Relaxed point defects in MnFeCo2 (P4/mmm)

Each is one defect in a periodic cell, named by the atoms that it adds and removes. Nearby atoms may have rearranged, and its site needn't be the most stable one. Unless it was free, the lattice is the bulk crystal's, which may come from another functional.

One interstitial H atom (Co16Fe8HMn8, net moment 73.2 μB), relaxed in r2SCAN with the lattice free:
33
Lattice="0 0 -11.3916 -4.0356 -4.0356 -17.0875 -4.0391 4.0391 -17.0875" pbc="T T T"
Mn -8.069 0.007 -39.865
Fe -6.06 -2.01 -37.021
Mn -8.069 0.007 -37.036
Co -6.052 0.004 -35.602
Fe -6.047 -2.023 -34.184
Fe -6.038 2.038 -34.198
Co -6.003 -0.026 -32.755
H -7.471 0.605 -32.755
Fe -6.047 -2.023 -31.325
Fe -6.038 2.038 -31.311
Co -6.052 0.004 -29.908
Fe -6.06 -2.01 -28.488
Mn -4.039 0.014 -28.484
Fe -6.058 2.018 -28.48
Mn -4.062 4.014 -28.54
Co -4.063 -1.966 -27.059
Co -6.052 0.006 -27.059
Co -4.035 2.022 -27.059
Mn -4.039 0.014 -25.633
Fe -6.058 2.018 -25.637
Mn -4.062 4.014 -25.578
Co -4.033 -2.015 -24.212
Co -4.036 2.017 -24.201
Mn -4.023 -0.002 -22.788
Co -4.031 -2.015 -21.363
Co -4.036 2.019 -21.363
Mn -4.023 -0.002 -19.938
Co -4.033 -2.015 -18.514
Co -2.02 0.001 -18.505
Co -4.036 2.017 -18.525
Co -2.019 0.001 -15.667
Co -2.02 0.001 -12.829
Co -2.015 0.002 -9.971
